Relaxed structures: P63mc ZnO(11-20) on Fd-3m La2Sn2O7(100)

2 cells of ZnO(11-20) on 1 of La2Sn2O7(100), with [1-101] along [011]; the film is strained by +2.9% and −4.4% in the plane and +1.3% along its normal. The learned potential PET-MAD placed the film on the substrate, for up to three pairs of terminations. DFT then relaxed up to 6 Å on each side of the interface, with the rest of the substrate held and the rest of the film rigid, and the same atoms of each slab alone.

The interface (14 La, 105 O, 14 Sn and 56 Zn atoms), relaxed in r2SCAN+rVV10:
189
Lattice="7.5693 0 0 0 7.5693 0 0 0 56" pbc="T T F"
Sn 3.788 1.858 7.594
La 7.564 5.153 7.623
O 3.788 7.557 8.154
O 7.568 7.235 8.384
O 2.194 2.33 8.633
O 5.38 2.328 8.637
O 1.998 5.298 8.677
O 5.567 5.295 8.678
O 0 3.703 9.422
La 1.86 7.494 9.72
La 5.706 7.495 9.725
Sn 1.9 3.805 10.064
Sn 5.671 3.805 10.067
O 3.785 3.799 10.869
O 3.782 7.556 11.189
O 1.6 2.229 11.358
O 5.968 2.231 11.359
O 1.589 5.351 11.389
O 5.979 5.352 11.386
O 7.565 0.002 11.747
Sn -0.001 1.875 12.62
La 3.782 1.855 12.584
Sn 0 5.702 12.642
La 3.783 5.716 12.608
O 0 3.785 13.505
O 1.554 1.554 13.983
O 6.015 1.554 13.983
O 3.785 3.785 13.983
O 1.554 6.015 13.983
O 6.015 6.015 13.983
O 3.785 0 14.461
Sn 1.892 0 15.321
Sn 5.677 0 15.321
La 1.892 3.785 15.321
La 5.677 3.785 15.321
O 0 0 16.181
O 2.23 1.554 16.659
O 5.339 1.554 16.659
O 0 3.785 16.659
O 2.23 6.015 16.659
O 5.339 6.015 16.659
O 3.785 3.785 17.137
La 0 1.892 17.997
Sn 3.785 1.892 17.997
La 0 5.677 17.997
Sn 3.785 5.677 17.997
O 3.785 0 18.857
O 0 0 19.335
O 2.23 2.23 19.335
O 5.339 2.23 19.335
O 2.23 5.339 19.335
O 5.339 5.339 19.335
O 0 3.785 19.813
La 1.902 0.003 20.653
Sn 1.873 3.784 20.661
Sn 5.688 3.788 20.663
La 5.665 7.556 20.661
O 3.777 3.794 21.464
O 3.78 0.004 21.911
O 6.008 2.219 22.027
O 1.525 5.345 22.008
O 6.019 5.353 22.01
O 1.541 2.239 22.063
O 0 0.013 22.668
La 3.796 1.981 23.256
La 3.721 5.608 23.29
Sn 7.547 1.917 23.412
Sn 7.565 5.653 23.385
O 7.461 3.782 24.107
O 3.692 0.044 24.572
O 3.693 3.792 24.715
O 1.555 5.916 24.769
O 6.004 5.887 24.795
O 1.524 1.666 24.922
O 6.034 1.677 24.887
Zn 5.439 7.545 25.481
Sn 2.1 7.533 25.8
Zn 2.176 3.271 25.959
La 5.847 3.855 25.974
O 0.525 3.618 27.087
O 0.561 7.129 27.067
O 3.763 7.361 27.108
O 3.763 3.076 27.215
Zn 0.977 5.36 27.499
Zn 4.424 1.441 27.787
O 6.136 1.59 28.738
O 5.779 4.746 28.672
Zn 0.18 0.442 28.767
Zn 7.138 3.316 28.841
Zn 3.905 4.122 28.839
O 2.374 5.339 28.891
O 1.975 1.114 28.972
Zn 3.084 7.122 29.003
Zn 5.817 5.87 30.272
O 7.561 6.784 30.369
O 4.409 7.27 30.44
Zn 5.183 1.516 30.507
Zn 2.057 2.212 30.508
O 3.867 2.985 30.483
O 0.566 3.509 30.494
Zn 1.306 5.326 30.539
Zn 0.129 0.247 32.045
O 5.714 4.905 32.044
O 1.921 1.057 32.116
O 6.291 1.638 32.094
Zn 7.037 3.455 32.116
Zn 3.928 4.091 32.093
O 2.489 5.443 32.089
Zn 3.311 7.233 32.081
Zn 5.193 1.566 33.714
Zn 2.011 2.167 33.713
O 3.804 2.978 33.713
O 0.601 3.559 33.715
Zn 1.409 5.351 33.714
Zn 5.795 5.952 33.713
O 0.019 6.762 33.713
O 4.386 7.344 33.715
Zn 0.118 0.275 35.35
O 1.912 1.085 35.35
Zn 3.903 4.059 35.35
O 5.696 4.87 35.35
O 6.278 1.667 35.351
Zn 7.085 3.458 35.351
O 2.494 5.452 35.351
Zn 3.301 7.243 35.351
Zn 5.193 1.566 36.987
Zn 2.011 2.167 36.986
O 3.804 2.978 36.986
O 0.601 3.559 36.988
Zn 1.409 5.351 36.987
Zn 5.795 5.952 36.986
O 0.019 6.762 36.986
O 4.386 7.344 36.988
Zn 0.118 0.275 38.623
O 1.912 1.085 38.623
O 6.278 1.667 38.624
Zn 7.085 3.458 38.624
Zn 3.903 4.059 38.623
O 5.696 4.87 38.623
O 2.494 5.452 38.624
Zn 3.301 7.243 38.624
Zn 5.193 1.566 40.261
Zn 2.011 2.167 40.26
O 3.804 2.978 40.259
O 0.601 3.559 40.261
Zn 1.409 5.351 40.261
Zn 5.795 5.952 40.26
O 0.019 6.762 40.259
O 4.386 7.344 40.261
Zn 0.118 0.275 41.896
O 1.912 1.085 41.896
O 6.278 1.667 41.897
Zn 7.085 3.458 41.897
Zn 3.903 4.059 41.896
O 5.696 4.87 41.896
O 2.494 5.452 41.897
Zn 3.301 7.243 41.897
Zn 5.193 1.566 43.534
Zn 2.011 2.167 43.533
O 3.804 2.978 43.532
O 0.601 3.559 43.534
Zn 1.409 5.351 43.534
Zn 5.795 5.952 43.533
O 0.019 6.762 43.532
O 4.386 7.344 43.534
Zn 0.122 0.3 45.144
Zn 7.061 3.454 45.142
Zn 3.907 4.085 45.144
Zn 3.276 7.238 45.142
O 1.918 1.103 45.175
O 6.257 1.659 45.176
O 5.703 4.888 45.175
O 2.473 5.443 45.176
Zn 5.15 1.532 46.835
Zn 2.042 2.209 46.838
O 3.828 2.997 46.793
O 0.578 3.531 46.793
Zn 1.365 5.317 46.835
Zn 5.827 5.994 46.838
O 0.044 6.781 46.793
O 4.363 7.315 46.793
Zn 0.161 0.56 48.197
Zn 6.798 3.412 48.195
Zn 3.946 4.345 48.197
Zn 3.013 7.196 48.195
O 1.934 1.112 48.434
O 6.245 1.64 48.434
O 5.719 4.897 48.434
O 2.46 5.424 48.434

The slab of Fd-3m La2Sn2O7(100) alone (14 La, 49 O and 14 Sn atoms), relaxed in r2SCAN+rVV10:
77
Lattice="7.5693 0 0 0 7.5693 0 0 0 32" pbc="T T F"
Sn 3.788 1.858 6.959
La 7.564 5.153 6.988
O 3.788 7.557 7.519
O 7.568 7.235 7.749
O 2.194 2.33 7.998
O 5.38 2.328 8.002
O 1.998 5.298 8.042
O 5.567 5.295 8.043
O 0 3.703 8.787
La 1.86 7.494 9.085
La 5.706 7.495 9.09
Sn 1.9 3.805 9.429
Sn 5.671 3.805 9.432
O 3.785 3.799 10.234
O 3.782 7.556 10.554
O 1.6 2.229 10.723
O 5.968 2.231 10.724
O 1.589 5.351 10.754
O 5.979 5.352 10.751
O 7.565 0.002 11.112
La 3.782 1.855 11.949
Sn -0.001 1.875 11.985
Sn 0 5.702 12.007
La 3.783 5.716 11.973
O 0 3.785 12.87
O 1.554 1.554 13.348
O 6.015 1.554 13.348
O 3.785 3.785 13.348
O 1.554 6.015 13.348
O 6.015 6.015 13.348
O 3.785 0 13.826
Sn 1.892 0 14.686
Sn 5.677 0 14.686
La 1.892 3.785 14.686
La 5.677 3.785 14.686
O 0 0 15.546
O 2.23 1.554 16.024
O 5.339 1.554 16.024
O 0 3.785 16.024
O 2.23 6.015 16.024
O 5.339 6.015 16.024
O 3.785 3.785 16.502
La 0 1.892 17.362
Sn 3.785 1.892 17.362
La 0 5.677 17.362
Sn 3.785 5.677 17.362
O 3.785 0 18.222
O 0 0 18.7
O 2.23 2.23 18.7
O 5.339 2.23 18.7
O 2.23 5.339 18.7
O 5.339 5.339 18.7
O 0 3.785 19.178
La 5.554 0 19.919
Sn 5.682 3.785 20.017
La 1.932 0 20.082
Sn 1.911 3.785 20.059
O 3.824 3.785 20.916
O 6.061 2.099 21.242
O 6.061 5.47 21.242
O 3.807 0 21.388
O 1.551 2.209 21.389
O 1.551 5.361 21.389
O 0.568 0 22.484
Sn 7.512 1.94 22.654
Sn 7.512 5.629 22.653
La 3.894 1.936 22.872
La 3.894 5.633 22.872
O 7.487 3.785 23.223
O 5.965 1.747 23.972
O 5.965 5.822 23.971
O 3.403 0 24.215
O 4.118 3.785 24.248
Sn 1.494 0 24.493
O 1.123 1.873 24.497
O 1.122 5.697 24.498
La 6.151 3.785 25.077

The strained slab of P63mc ZnO(11-20) alone (56 O and 56 Zn atoms), relaxed in r2SCAN+rVV10:
112
Lattice="7.5693 0 0 0 7.5693 0 0 0 34.56" pbc="T T F"
O 3.784 3.012 6.655
O 0.521 3.535 6.656
O 7.568 6.798 6.656
O 4.306 7.322 6.656
Zn 4.859 1.525 6.893
Zn 2.01 2.462 6.895
Zn 1.074 5.309 6.894
Zn 5.794 6.247 6.895
Zn 0.104 0.324 8.253
O 1.892 1.11 8.296
O 6.208 1.643 8.297
Zn 6.994 3.429 8.253
Zn 3.889 4.108 8.253
O 5.676 4.894 8.296
O 2.424 5.427 8.298
Zn 3.21 7.214 8.253
Zn 5.118 1.564 9.946
Zn 1.968 2.198 9.946
O 3.765 3 9.912
O 0.533 3.553 9.913
Zn 1.334 5.349 9.946
Zn 5.753 5.982 9.945
O 7.55 6.785 9.912
O 4.317 7.338 9.913
Zn 0.069 0.286 11.552
O 1.866 1.088 11.556
O 6.227 1.666 11.558
Zn 7.029 3.461 11.552
Zn 3.854 4.07 11.552
O 5.651 4.873 11.556
O 2.443 5.451 11.558
Zn 3.245 7.245 11.552
Zn 5.14 1.571 13.185
Zn 1.958 2.172 13.184
O 3.751 2.983 13.183
O 0.548 3.564 13.185
Zn 1.355 5.356 13.185
Zn 5.742 5.957 13.184
O 7.535 6.768 13.183
O 4.333 7.349 13.185
Zn 0.065 0.28 14.82
O 1.859 1.091 14.82
O 6.225 1.672 14.821
Zn 7.032 3.463 14.821
Zn 3.85 4.065 14.82
O 5.643 4.875 14.82
O 2.441 5.457 14.821
Zn 3.248 7.248 14.821
Zn 5.14 1.571 16.458
Zn 1.958 2.172 16.457
O 3.751 2.983 16.457
O 0.548 3.564 16.458
Zn 1.355 5.356 16.458
Zn 5.742 5.957 16.457
O 7.535 6.768 16.457
O 4.333 7.349 16.458
Zn 0.065 0.28 18.093
O 1.859 1.091 18.093
O 6.225 1.672 18.095
Zn 7.032 3.463 18.094
Zn 3.85 4.065 18.093
O 5.643 4.875 18.093
O 2.441 5.457 18.095
Zn 3.248 7.248 18.094
Zn 5.14 1.571 19.731
Zn 1.958 2.172 19.73
O 3.751 2.983 19.73
O 0.548 3.564 19.731
Zn 1.355 5.356 19.731
Zn 5.742 5.957 19.73
O 7.535 6.768 19.73
O 4.333 7.349 19.731
Zn 0.065 0.28 21.367
O 1.859 1.091 21.366
O 6.225 1.672 21.368
Zn 7.032 3.463 21.367
Zn 3.85 4.065 21.367
O 5.643 4.875 21.366
O 2.441 5.457 21.368
Zn 3.248 7.248 21.367
Zn 5.14 1.571 23.004
Zn 1.958 2.172 23.003
O 3.751 2.983 23.003
O 0.548 3.564 23.004
Zn 1.355 5.356 23.004
Zn 5.742 5.957 23.003
O 7.535 6.768 23.003
O 4.333 7.349 23.004
Zn 0.069 0.305 24.614
O 1.865 1.108 24.646
O 6.204 1.664 24.646
Zn 7.008 3.459 24.613
Zn 3.854 4.09 24.614
O 5.649 4.893 24.646
O 2.419 5.448 24.646
Zn 3.223 7.243 24.613
Zn 5.096 1.537 26.306
Zn 1.989 2.214 26.308
O 3.775 3.002 26.264
O 0.525 3.536 26.264
Zn 1.312 5.322 26.306
Zn 5.774 5.999 26.308
O 7.56 6.787 26.264
O 4.309 7.32 26.264
Zn 0.108 0.565 27.667
Zn 6.745 3.417 27.665
Zn 3.893 4.35 27.667
Zn 2.96 7.202 27.665
O 1.881 1.117 27.904
O 6.191 1.645 27.905
O 5.666 4.902 27.904
O 2.407 5.429 27.905

The interface (14 La, 105 O, 14 Sn and 56 Zn atoms), relaxed in r2SCAN+rVV10:
189
Lattice="7.5693 0 0 0 7.5693 0 0 0 56" pbc="T T F"
O 2.099 5.888 6.698
O 5.457 5.877 6.69
La 7.564 5.438 7.536
Sn 3.781 5.92 7.708
O 3.782 0.034 8.89
O 7.566 7.157 9.043
O 2.341 5.162 9.179
O 5.231 5.166 9.178
O 0 3.719 9.631
La 1.871 7.433 10.263
La 5.694 7.432 10.264
Sn 1.823 3.87 10.57
Sn 5.745 3.87 10.568
O 3.784 3.662 11.298
O 1.549 2.185 11.659
O 6.021 2.187 11.659
O 3.783 7.54 11.769
O 1.559 5.381 11.854
O 6.011 5.38 11.852
O 7.566 0.009 12.285
Sn 0 1.873 13.092
La 3.784 1.853 13.066
La 3.785 5.713 13.126
Sn 0 5.726 13.158
O 0 3.785 13.968
O 1.554 1.554 14.446
O 6.015 1.554 14.446
O 3.785 3.785 14.446
O 1.554 6.015 14.446
O 6.015 6.015 14.446
O 3.785 0 14.924
Sn 1.892 0 15.784
Sn 5.677 0 15.784
La 1.892 3.785 15.784
La 5.677 3.785 15.784
O 0 0 16.644
O 2.23 1.554 17.122
O 5.339 1.554 17.122
O 0 3.785 17.122
O 2.23 6.015 17.122
O 5.339 6.015 17.122
O 3.785 3.785 17.6
La 0 1.892 18.46
Sn 3.785 1.892 18.46
La 0 5.677 18.46
Sn 3.785 5.677 18.46
O 3.785 0 19.32
O 0 0 19.798
O 2.23 2.23 19.798
O 5.339 2.23 19.798
O 2.23 5.339 19.798
O 5.339 5.339 19.798
O 0 3.785 20.276
La 1.953 0.007 21.059
Sn 1.938 3.787 21.139
Sn 5.665 3.781 21.108
La 5.658 7.567 21.2
O 3.814 3.805 21.941
O 6.038 5.364 22.444
O 3.701 7.557 22.398
O 6.019 2.189 22.456
O 1.683 5.36 22.534
O 1.695 2.233 22.553
O 0.258 0.02 22.889
Sn 0.039 1.912 23.656
Sn 0.042 5.716 23.654
La 3.905 1.827 23.948
La 3.893 5.641 23.867
O 5.434 7.474 24.18
O 0.164 3.814 24.321
O 4.703 3.745 24.627
O 7.421 1.511 25.614
O 7.562 6.109 25.654
Sn 6.047 7.554 26.09
La 6.269 3.898 26.208
O 4.69 1.487 26.317
O 4.873 5.894 26.377
Zn 4.283 2.22 28.043
O 3.112 3.728 28.04
Zn 3.782 5.54 27.95
Zn 0.776 6.253 28.042
O 6.82 7.483 28.028
O 2.482 6.959 28.053
O 6.252 2.973 28.31
Zn 0.012 1.649 28.362
Zn 2.031 3.664 29.607
O 0.56 5.035 29.573
Zn 2.602 0.372 29.689
O 4.366 1.21 29.721
O 4.928 5.597 29.663
Zn 5.694 7.364 29.71
O 1.251 1.828 29.758
Zn 6.323 4.246 29.767
Zn 4.463 2.338 31.316
O 3.05 3.71 31.315
Zn 3.862 5.493 31.308
Zn 0.688 6.082 31.273
O 2.471 6.885 31.342
O 6.867 7.493 31.284
Zn 0.095 1.729 31.365
O 6.275 3.119 31.37
Zn 2.595 0.422 32.95
O 4.388 1.228 32.946
Zn 1.979 3.617 32.947
O 0.592 5.024 32.929
O 4.96 5.61 32.944
Zn 5.777 7.399 32.935
O 1.196 1.812 32.971
Zn 6.363 4.233 32.974
Zn 0.092 1.71 34.58
Zn 4.479 2.311 34.579
O 6.272 3.122 34.579
O 3.069 3.703 34.58
Zn 3.876 5.495 34.58
Zn 0.694 6.096 34.579
O 2.487 6.907 34.579
O 6.854 7.488 34.58
Zn 2.586 0.419 36.216
O 4.38 1.23 36.215
O 1.177 1.811 36.217
Zn 1.984 3.602 36.217
Zn 6.371 4.204 36.216
O 0.595 5.014 36.215
O 4.962 5.596 36.217
Zn 5.769 7.387 36.217
Zn 0.092 1.71 37.853
Zn 4.479 2.311 37.852
O 6.272 3.122 37.852
O 3.069 3.703 37.853
Zn 3.876 5.495 37.853
Zn 0.694 6.096 37.852
O 2.487 6.907 37.852
O 6.854 7.488 37.853
Zn 2.586 0.419 39.489
O 4.38 1.23 39.489
O 1.177 1.811 39.49
Zn 1.984 3.602 39.49
Zn 6.371 4.204 39.489
O 0.595 5.014 39.489
O 4.962 5.596 39.49
Zn 5.769 7.387 39.49
Zn 0.092 1.71 41.126
Zn 4.479 2.311 41.125
O 6.272 3.122 41.125
O 3.069 3.703 41.127
Zn 3.876 5.495 41.126
Zn 0.694 6.096 41.125
O 2.487 6.907 41.125
O 6.854 7.488 41.127
Zn 2.586 0.419 42.762
O 4.38 1.23 42.762
O 1.177 1.811 42.763
Zn 1.984 3.602 42.763
Zn 6.371 4.204 42.762
O 0.595 5.014 42.762
O 4.962 5.596 42.763
Zn 5.769 7.387 42.763
Zn 0.092 1.71 44.399
Zn 4.479 2.311 44.399
O 6.272 3.122 44.398
O 3.069 3.703 44.4
Zn 3.876 5.495 44.399
Zn 0.694 6.096 44.399
O 2.487 6.907 44.398
O 6.854 7.488 44.4
Zn 2.59 0.444 46.01
O 4.386 1.247 46.041
O 1.156 1.803 46.042
Zn 1.96 3.598 46.008
Zn 6.375 4.229 46.01
O 0.601 5.032 46.041
O 4.941 5.587 46.042
Zn 5.744 7.382 46.008
Zn 0.048 1.676 47.701
Zn 4.51 2.353 47.703
O 6.296 3.141 47.659
O 3.046 3.675 47.659
Zn 3.833 5.461 47.701
Zn 0.726 6.138 47.703
O 2.511 6.925 47.659
O 6.83 7.459 47.659
Zn 2.629 0.704 49.063
Zn 1.697 3.556 49.06
Zn 6.414 4.489 49.063
Zn 5.481 7.34 49.06
O 4.402 1.256 49.3
O 1.143 1.784 49.3
O 0.618 5.041 49.3
O 4.928 5.568 49.3

The interface (14 La, 105 O, 14 Sn and 56 Zn atoms), relaxed in r2SCAN+rVV10:
189
Lattice="7.5693 0 0 0 7.5693 0 0 0 56" pbc="T T F"
O 2.371 5.312 6.527
La 0.355 5.143 7.742
Sn 3.703 5.51 7.911
O 5.357 4.564 8.494
O 4.165 7.289 8.599
O 0.045 7.038 8.771
O 2.5 2.347 9.107
O 2.227 5.332 9.234
O 0.009 3.722 9.6
La 2.046 0.318 9.9
La 5.886 7.566 10.23
Sn 1.935 3.702 10.437
Sn 5.741 3.844 10.408
O 3.889 3.81 11.23
O 3.84 0.027 11.519
O 6.057 2.164 11.488
O 6.036 5.465 11.533
O 1.599 2.163 11.721
O 1.573 5.165 11.802
O 0.005 0 12.133
La 3.709 5.725 12.918
La 3.775 1.84 12.969
Sn 0.015 1.865 12.989
Sn 0.011 5.699 12.983
O 0 3.785 13.823
O 1.554 1.554 14.301
O 6.015 1.554 14.301
O 3.785 3.785 14.301
O 1.554 6.015 14.301
O 6.015 6.015 14.301
O 3.785 0 14.779
Sn 1.892 0 15.639
Sn 5.677 0 15.639
La 1.892 3.785 15.639
La 5.677 3.785 15.639
O 0 0 16.499
O 2.23 1.554 16.977
O 5.339 1.554 16.977
O 0 3.785 16.977
O 2.23 6.015 16.977
O 5.339 6.015 16.977
O 3.785 3.785 17.456
La 0 1.892 18.316
Sn 3.785 1.892 18.316
La 0 5.677 18.316
Sn 3.785 5.677 18.316
O 3.785 0 19.176
O 0 0 19.654
O 2.23 2.23 19.654
O 5.339 2.23 19.654
O 2.23 5.339 19.654
O 5.339 5.339 19.654
O 0 3.785 20.132
La 1.943 0.02 20.98
La 5.623 0.078 21.027
Sn 1.916 3.764 20.97
Sn 5.649 3.769 20.977
O 3.777 3.776 21.83
O 1.606 2.182 22.249
O 6.155 2.208 22.179
O 1.632 5.327 22.428
O 5.877 5.332 22.402
O 3.759 7.532 22.451
O 7.546 7.475 22.698
Sn 0.053 1.83 23.539
Sn 7.517 5.621 23.495
La 3.765 5.499 23.71
La 3.457 1.746 24.061
O 0.079 3.782 24.265
O 5.978 1.498 24.759
O 1.407 1.294 24.89
O 4.244 3.765 25.161
O 6.838 6.006 25.398
O 4.017 7.195 25.444
La 6.226 3.529 26.14
Sn 5.819 7.566 26.109
O 6.335 1.435 27.37
O 5.642 6.54 28.033
Zn 0.528 1.462 28.16
O 1.706 2.96 28.185
O 1.292 7.271 28.247
O 4.916 3.602 28.287
Zn 3.471 2.372 28.362
Zn 4.219 5.358 28.433
Zn 7.486 6.098 28.494
Zn 5.572 0.317 29.643
O 3.753 1.045 29.762
Zn 6.095 3.322 29.835
Zn 1.647 3.965 29.837
O 6.98 1.611 29.945
O 7.431 4.782 29.862
O 3.035 5.4 29.895
Zn 2.329 7.25 29.853
O 5.583 6.736 31.351
Zn 0.468 1.5 31.537
Zn 3.64 2.096 31.466
O 1.851 2.906 31.485
O 5.009 3.506 31.477
Zn 4.225 5.305 31.478
Zn 7.372 5.922 31.496
O 1.245 7.263 31.503
Zn 5.512 0.185 33.058
O 3.725 1.008 33.093
O 6.896 1.587 33.128
Zn 6.107 3.384 33.097
Zn 1.728 4.006 33.103
O 7.49 4.798 33.094
O 3.138 5.383 33.104
Zn 2.341 7.176 33.116
Zn 0.43 1.497 34.73
Zn 3.613 2.099 34.731
O 1.822 2.906 34.731
O 5.025 3.488 34.73
Zn 4.214 5.281 34.73
Zn 7.398 5.884 34.731
O 5.606 6.691 34.731
O 1.24 7.273 34.73
Zn 5.505 0.207 36.367
O 3.714 1.014 36.368
O 6.917 1.596 36.366
Zn 6.107 3.389 36.367
Zn 1.721 3.991 36.367
O 7.499 4.798 36.368
O 3.133 5.38 36.366
Zn 2.322 7.174 36.367
Zn 0.43 1.497 38.003
Zn 3.613 2.099 38.004
O 1.822 2.906 38.004
O 5.025 3.488 38.003
Zn 4.214 5.281 38.003
Zn 7.398 5.884 38.004
O 5.606 6.691 38.004
O 1.24 7.273 38.003
Zn 5.505 0.207 39.64
O 3.714 1.014 39.641
O 6.917 1.596 39.639
Zn 6.107 3.389 39.64
Zn 1.721 3.991 39.64
O 7.499 4.798 39.641
O 3.133 5.38 39.639
Zn 2.322 7.174 39.64
Zn 0.43 1.497 41.276
Zn 3.613 2.099 41.277
O 1.822 2.906 41.277
O 5.025 3.488 41.276
Zn 4.214 5.281 41.276
Zn 7.398 5.884 41.277
O 5.606 6.691 41.277
O 1.24 7.273 41.276
Zn 5.505 0.207 42.914
O 3.714 1.014 42.914
O 6.917 1.596 42.912
Zn 6.107 3.389 42.913
Zn 1.721 3.991 42.914
O 7.499 4.798 42.914
O 3.133 5.38 42.912
Zn 2.322 7.174 42.913
Zn 0.43 1.497 44.549
O 5.025 3.488 44.549
Zn 4.214 5.281 44.549
O 1.24 7.273 44.549
Zn 3.613 2.099 44.55
O 1.822 2.906 44.55
Zn 7.398 5.884 44.55
O 5.606 6.691 44.55
Zn 5.501 0.231 46.159
O 3.706 1.035 46.193
O 6.935 1.59 46.192
Zn 6.132 3.385 46.16
Zn 1.716 4.016 46.159
O 7.49 4.819 46.193
O 3.15 5.374 46.192
Zn 2.347 7.17 46.16
O 1.793 2.929 47.81
O 5.044 3.464 47.81
O 5.578 6.714 47.81
O 1.259 7.248 47.81
Zn 0.471 1.465 47.854
Zn 3.579 2.142 47.852
Zn 4.256 5.25 47.854
Zn 7.364 5.927 47.852
Zn 5.459 0.494 49.211
Zn 6.392 3.346 49.213
Zn 1.674 4.279 49.211
Zn 2.607 7.131 49.213
O 3.687 1.048 49.451
O 6.944 1.573 49.45
O 7.471 4.832 49.451
O 3.159 5.358 49.45
